Relaxed structures from a DFT study of the ligand transfer F* + GeCl4 → Cl* + GeFCl3, which hands Cl to a top Hf atom (originally bonded to 6 F) on HfF4(100)

They can include metastable forms and reference structures, such as a clean host or a free molecule. Learned potentials proposed many of the starting structures, and made any amorphous part.

A slab (Cl4F128GeHf32), relaxed in r2SCAN+rVV10 with the first 54 atoms held:
165
Lattice="12.5099 0 0 -3.1301 12.1119 0 0 0 30" pbc="T T F"
F 6.862 3.337 6
F -0.847 4.198 6.009
F -0.958 9.393 6
F 3.844 10.254 6.009
F 12.185 1.041 6.611
F 3.534 3.062 6.595
F 4.365 7.097 6.611
F 8.224 9.118 6.595
F 9.27 5.714 6.898
F 1.45 11.769 6.898
F 7.005 0.626 7.086
F -0.815 6.682 7.086
F 9.272 3.13 7.294
F 1.452 9.186 7.294
Hf 7.364 2.529 7.61
Hf 10.753 4.718 7.566
Hf -0.456 8.585 7.61
Hf 2.933 10.774 7.566
F 1.586 2.205 8.095
F 6.276 8.261 8.095
F 4.196 5.037 8.199
F 8.885 11.093 8.199
F 5.468 2.561 8.308
F 10.158 8.617 8.308
F 11.482 2.902 8.389
F 3.661 8.958 8.389
Hf -0.117 1.059 8.47
Hf 3.429 3.119 8.461
Hf 4.573 7.115 8.47
Hf 8.118 9.175 8.461
F 7.421 4.031 8.985
F -0.319 5.206 9.028
F -0.399 10.087 8.985
F 4.371 11.262 9.028
F 1.973 4.347 9.243
F 6.662 10.404 9.243
F 10.512 0.708 9.254
F 3.602 1.217 9.28
F 8.157 1.512 9.276
F 6.129 6.044 9.302
F 2.691 6.764 9.254
F 8.292 7.274 9.28
F 0.337 7.568 9.277
F -1.691 12.1 9.302
F 9.638 5.04 9.384
F 1.818 11.096 9.384
F 0.243 1.979 10.409
F 4.248 3.604 10.396
Hf 7.881 5.522 10.368
Hf 1.084 5.927 10.354
F 4.932 8.034 10.409
F 8.938 9.661 10.396
Hf 0.06 11.578 10.368
Hf 5.774 11.983 10.354
F 7.163 0.308 11.427
F 6.287 4.6 11.41
F 2.78 5.4 11.414
F -0.67 6.363 11.401
F -1.537 10.659 11.412
F 7.467 11.457 11.414
F 4.665 0.399 11.5
F 2.289 0.926 11.516
F 9.437 1.511 11.522
F 8.668 3.912 11.463
F 0.608 4.204 11.45
F 9.353 6.441 11.505
F 6.979 6.98 11.522
F 1.618 7.564 11.522
F 0.836 9.97 11.462
F 5.301 10.258 11.452
F 0.002 0.391 12.344
Hf 0.917 2.274 12.332
Hf 4.387 4.43 12.312
F 4.691 6.45 12.345
Hf 5.603 8.327 12.334
Hf 9.072 10.484 12.312
F 2.787 3.086 12.365
F 7.47 9.141 12.372
F 5.17 2.576 12.738
F 11.425 2.567 12.72
F 3.602 8.632 12.705
F 9.857 8.627 12.729
Hf 5.952 0.714 13.119
F 7.555 2.06 13.122
Hf 9.432 2.865 13.13
F 10.346 4.752 13.087
Hf 10.659 6.767 13.104
F -0.268 8.128 13.079
Hf 1.609 8.928 13.127
F 2.504 10.812 13.057
F 0.901 3.619 13.928
F 5.704 4.776 13.918
F -0.194 5.791 13.919
F 5.572 9.672 13.936
F -2.127 10.817 13.919
F 4.012 0.515 13.985
F 9.719 0.966 14.027
F 1.613 1.224 14.023
F 8.096 4.204 13.988
F 3.18 4.918 13.972
F 8.719 6.597 13.99
F 1.922 7.056 14.039
F 6.294 7.279 14.043
F 0.258 10.23 14.029
F 7.857 10.97 13.975
F 4.439 11.82 13.973
F 6.053 1.448 15.048
F -1.719 7.496 15.03
F 2.371 9.284 15.041
F 10.171 3.178 15.056
Hf 1.437 5.27 15.079
Hf 7.178 5.694 15.082
Hf 6.103 11.317 15.08
Hf -0.677 11.745 15.087
F 2.31 3.669 16.045
F 7.025 9.71 16.016
F 0.676 0.005 16.122
F 6.771 3.891 16.138
F -0.183 4.423 16.131
F 8.302 0.767 16.156
F 8.929 5.206 16.177
F 5.407 5.961 16.187
F 0.504 6.824 16.169
F -1.117 9.986 16.192
F 4.54 10.436 16.216
F 1.059 11.271 16.2
F 2.833 1.179 16.407
F 2.795 6.072 16.437
F 7.52 7.2 16.428
F 7.446 12.099 16.471
Hf 6.873 2.007 16.985
Hf 10.465 4.107 16.985
Hf -0.944 8.064 16.968
F 9.55 8.445 17.04
Hf 2.616 10.175 16.984
F 4.879 2.47 17.147
F 11.51 2.275 17.159
F 3.49 8.287 17.187
F 6.173 0.071 17.304
F 8.787 2.902 17.267
F 10.894 6.12 17.345
F 0.925 8.983 17.253
Hf 12.025 0.434 17.838
Hf 4.256 6.515 17.822
Hf 7.645 8.826 17.839
Hf 2.858 2.676 17.877
F 3.832 4.526 18.125
F 5.782 7.852 18.077
F 8.997 10.556 18.11
F 1.296 1.161 18.376
F 1.377 3.723 18.482
F 6.571 10.235 18.57
F -1.003 8.244 18.834
F 6.913 2.068 18.862
F 10.52 4.046 18.859
Cl 6.539 5.212 18.926
F 2.679 10.137 18.857
F 8.218 7.901 19.387
F 11.148 0.702 19.469
F 3.596 2.035 19.488
F 3.587 6.764 19.559
Ge 6.623 5.342 21.124
Cl 8.624 4.944 21.585
Cl 6.011 7.262 21.695
Cl 5.307 3.863 21.807

A slab (Cl4F128GeHf32), relaxed in r2SCAN+rVV10 with the first 54 atoms held:
165
Lattice="12.5099 0 0 -3.1301 12.1119 0 0 0 30" pbc="T T F"
F 6.862 3.337 6
F -0.847 4.198 6.009
F -0.958 9.393 6
F 3.844 10.254 6.009
F 12.185 1.041 6.611
F 3.534 3.062 6.595
F 4.365 7.097 6.611
F 8.224 9.118 6.595
F 9.27 5.714 6.898
F 1.45 11.769 6.898
F 7.005 0.626 7.086
F -0.815 6.682 7.086
F 9.272 3.13 7.294
F 1.452 9.186 7.294
Hf 7.364 2.529 7.61
Hf 10.753 4.718 7.566
Hf -0.456 8.585 7.61
Hf 2.933 10.774 7.566
F 1.586 2.205 8.095
F 6.276 8.261 8.095
F 4.196 5.037 8.199
F 8.885 11.093 8.199
F 5.468 2.561 8.308
F 10.158 8.617 8.308
F 11.482 2.902 8.389
F 3.661 8.958 8.389
Hf -0.117 1.059 8.47
Hf 3.429 3.119 8.461
Hf 4.573 7.115 8.47
Hf 8.118 9.175 8.461
F 7.421 4.031 8.985
F -0.319 5.206 9.028
F -0.399 10.087 8.985
F 4.371 11.262 9.028
F 1.973 4.347 9.243
F 6.662 10.404 9.243
F 10.512 0.708 9.254
F 3.602 1.217 9.28
F 8.157 1.512 9.276
F 6.129 6.044 9.302
F 2.691 6.764 9.254
F 8.292 7.274 9.28
F 0.337 7.568 9.277
F -1.691 12.1 9.302
F 9.638 5.04 9.384
F 1.818 11.096 9.384
F 0.243 1.979 10.409
F 4.248 3.604 10.396
Hf 7.881 5.522 10.368
Hf 1.084 5.927 10.354
F 4.932 8.034 10.409
F 8.938 9.661 10.396
Hf 0.06 11.578 10.368
Hf 5.774 11.983 10.354
F 7.163 0.307 11.427
F 6.288 4.6 11.41
F 2.78 5.4 11.414
F -0.67 6.363 11.401
F -1.537 10.659 11.412
F 7.467 11.457 11.415
F 4.665 0.399 11.5
F 2.289 0.926 11.516
F 9.436 1.511 11.522
F 8.668 3.912 11.465
F 0.608 4.204 11.45
F 9.353 6.441 11.505
F 6.979 6.98 11.522
F 1.617 7.563 11.522
F 0.835 9.969 11.461
F 5.301 10.258 11.453
F 0.002 0.391 12.345
Hf 0.917 2.274 12.332
Hf 4.387 4.43 12.312
F 4.692 6.45 12.344
Hf 5.603 8.327 12.334
Hf 9.072 10.484 12.312
F 2.787 3.086 12.365
F 7.47 9.141 12.372
F 5.171 2.576 12.737
F 11.424 2.567 12.718
F 3.602 8.632 12.706
F 9.856 8.627 12.73
Hf 5.952 0.714 13.119
F 7.555 2.059 13.121
Hf 9.432 2.865 13.131
F 10.345 4.752 13.089
Hf 10.659 6.767 13.103
F -0.268 8.128 13.079
Hf 1.61 8.928 13.127
F 2.504 10.812 13.055
F 0.901 3.618 13.928
F 5.704 4.776 13.919
F -0.192 5.791 13.916
F 5.571 9.673 13.936
F -2.127 10.817 13.918
F 4.014 0.514 13.986
F 9.719 0.965 14.027
F 1.615 1.224 14.022
F 8.095 4.201 13.991
F 3.179 4.918 13.971
F 8.717 6.596 13.989
F 1.923 7.057 14.04
F 6.293 7.28 14.043
F 0.259 10.232 14.028
F 7.857 10.97 13.976
F 4.437 11.82 13.976
F 6.053 1.451 15.049
F -1.718 7.492 15.029
F 2.371 9.286 15.041
F 10.172 3.176 15.055
Hf 1.436 5.27 15.078
Hf 7.178 5.694 15.083
Hf 6.102 11.316 15.081
Hf -0.677 11.745 15.087
F 2.307 3.67 16.046
F 7.023 9.709 16.018
F 0.676 0.005 16.122
F 6.77 3.895 16.144
F -0.184 4.422 16.131
F 8.302 0.766 16.156
F 8.931 5.206 16.175
F 5.405 5.963 16.186
F 0.504 6.823 16.168
F -1.116 9.985 16.189
F 4.54 10.435 16.218
F 1.058 11.271 16.202
F 2.834 1.182 16.403
F 2.796 6.073 16.436
F 7.52 7.197 16.429
F 7.445 12.098 16.475
Hf 6.874 2.007 16.985
Hf 10.465 4.107 16.986
Hf -0.944 8.063 16.967
F 9.549 8.444 17.035
Hf 2.615 10.175 16.984
F 11.507 2.274 17.165
F 4.88 2.469 17.151
F 3.488 8.287 17.189
F 6.173 0.072 17.305
F 8.787 2.901 17.264
F 10.895 6.12 17.345
F 0.924 8.982 17.255
Hf 12.027 0.432 17.84
Hf 4.256 6.516 17.821
Hf 7.647 8.826 17.839
Hf 2.858 2.676 17.877
F 3.831 4.526 18.124
F 5.781 7.857 18.074
F 9.002 10.553 18.106
F 1.297 1.162 18.37
F 1.38 3.724 18.487
F 6.578 10.236 18.576
F -1.008 8.244 18.833
F 6.913 2.072 18.862
F 10.511 4.05 18.86
Cl 6.526 5.224 18.94
F 2.676 10.138 18.858
F 8.225 7.898 19.382
F 11.171 0.696 19.482
F 3.585 2.024 19.488
F 3.585 6.765 19.559
Ge 6.541 5.358 21.138
Cl 8.506 4.864 21.661
Cl 6.014 7.308 21.689
Cl 5.129 3.949 21.778

A slab (Cl4F128GeHf32), relaxed in r2SCAN+rVV10 with the first 54 atoms held:
165
Lattice="12.5099 0 0 -3.1301 12.1119 0 0 0 30" pbc="T T F"
F 6.862 3.337 6
F -0.847 4.198 6.009
F -0.958 9.393 6
F 3.844 10.254 6.009
F 12.185 1.041 6.611
F 3.534 3.062 6.595
F 4.365 7.097 6.611
F 8.224 9.118 6.595
F 9.27 5.714 6.898
F 1.45 11.769 6.898
F 7.005 0.626 7.086
F -0.815 6.682 7.086
F 9.272 3.13 7.294
F 1.452 9.186 7.294
Hf 7.364 2.529 7.61
Hf 10.753 4.718 7.566
Hf -0.456 8.585 7.61
Hf 2.933 10.774 7.566
F 1.586 2.205 8.095
F 6.276 8.261 8.095
F 4.196 5.037 8.199
F 8.885 11.093 8.199
F 5.468 2.561 8.308
F 10.158 8.617 8.308
F 11.482 2.902 8.389
F 3.661 8.958 8.389
Hf -0.117 1.059 8.47
Hf 3.429 3.119 8.461
Hf 4.573 7.115 8.47
Hf 8.118 9.175 8.461
F 7.421 4.031 8.985
F -0.319 5.206 9.028
F -0.399 10.087 8.985
F 4.371 11.262 9.028
F 1.973 4.347 9.243
F 6.662 10.404 9.243
F 10.512 0.708 9.254
F 3.602 1.217 9.28
F 8.157 1.512 9.276
F 6.129 6.044 9.302
F 2.691 6.764 9.254
F 8.292 7.274 9.28
F 0.337 7.568 9.277
F -1.691 12.1 9.302
F 9.638 5.04 9.384
F 1.818 11.096 9.384
F 0.243 1.979 10.409
F 4.248 3.604 10.396
Hf 7.881 5.522 10.368
Hf 1.084 5.927 10.354
F 4.932 8.034 10.409
F 8.938 9.661 10.396
Hf 0.06 11.578 10.368
Hf 5.774 11.983 10.354
F 7.162 0.308 11.427
F 6.287 4.6 11.411
F 2.779 5.4 11.415
F -0.67 6.363 11.4
F -1.536 10.659 11.412
F 7.467 11.457 11.413
F 4.666 0.398 11.5
F 2.29 0.926 11.516
F 9.436 1.511 11.523
F 8.668 3.912 11.463
F 0.608 4.204 11.451
F 9.353 6.441 11.505
F 6.979 6.979 11.523
F 1.618 7.563 11.523
F 0.837 9.969 11.462
F 5.301 10.258 11.452
F 0.003 0.391 12.343
Hf 0.916 2.275 12.332
Hf 4.387 4.43 12.312
F 4.691 6.45 12.345
Hf 5.603 8.327 12.334
Hf 9.072 10.485 12.311
F 2.787 3.087 12.366
F 7.47 9.14 12.372
F 5.17 2.577 12.739
F 11.425 2.566 12.721
F 3.602 8.632 12.705
F 9.857 8.627 12.728
Hf 5.952 0.714 13.119
F 7.554 2.061 13.123
Hf 9.432 2.866 13.131
F 10.347 4.752 13.087
Hf 10.66 6.767 13.102
F -0.267 8.128 13.079
Hf 1.61 8.928 13.128
F 2.504 10.812 13.059
F 0.901 3.62 13.929
F 5.703 4.777 13.92
F -0.192 5.791 13.917
F 5.57 9.672 13.934
F -2.127 10.818 13.916
F 4.012 0.516 13.984
F 9.718 0.967 14.029
F 1.613 1.225 14.021
F 8.096 4.207 13.985
F 3.18 4.916 13.975
F 8.718 6.598 13.989
F 1.925 7.056 14.041
F 6.292 7.279 14.044
F 0.259 10.232 14.028
F 7.856 10.972 13.972
F 4.439 11.82 13.972
F 6.054 1.445 15.049
F -1.718 7.492 15.027
F 2.371 9.281 15.045
F 10.168 3.181 15.058
Hf 1.436 5.272 15.081
Hf 7.179 5.694 15.08
Hf 6.101 11.316 15.078
Hf -0.677 11.746 15.084
F 2.302 3.668 16.05
F 7.026 9.709 16.007
F 0.676 0.004 16.12
F 6.777 3.89 16.137
F -0.186 4.428 16.136
F 8.301 0.763 16.158
F 8.931 5.207 16.178
F 5.408 5.956 16.192
F 0.503 6.827 16.169
F -1.115 9.987 16.183
F 4.537 10.431 16.216
F 1.059 11.27 16.2
F 2.833 1.18 16.402
F 2.794 6.068 16.447
F 7.52 7.196 16.428
F 7.447 12.1 16.465
Hf 6.873 2.006 16.985
Hf 10.462 4.11 16.991
Hf -0.949 8.068 16.963
F 9.544 8.452 17.018
Hf 2.614 10.173 16.989
F 4.879 2.473 17.136
F 11.508 2.279 17.161
F 3.483 8.281 17.21
F 6.172 0.071 17.307
F 8.787 2.9 17.269
F 0.923 8.983 17.256
F 10.893 6.127 17.352
Hf 12.02 0.433 17.836
Hf 4.265 6.509 17.826
Hf 7.647 8.83 17.833
Hf 2.862 2.671 17.873
F 3.837 4.52 18.129
F 5.787 7.852 18.068
F 8.998 10.558 18.109
F 1.289 1.163 18.37
F 1.393 3.72 18.505
F 6.568 10.242 18.555
F -1.029 8.288 18.824
F 6.901 2.076 18.862
F 10.51 4.052 18.865
Cl 6.545 5.218 18.946
F 2.677 10.141 18.862
F 8.23 7.918 19.382
F 11.136 0.704 19.462
F 3.599 1.974 19.462
F 3.668 6.741 19.593
Ge 6.414 5.216 21.143
Cl 4.794 3.985 21.634
Cl 8.251 4.421 21.755
Cl 6.124 7.194 21.77
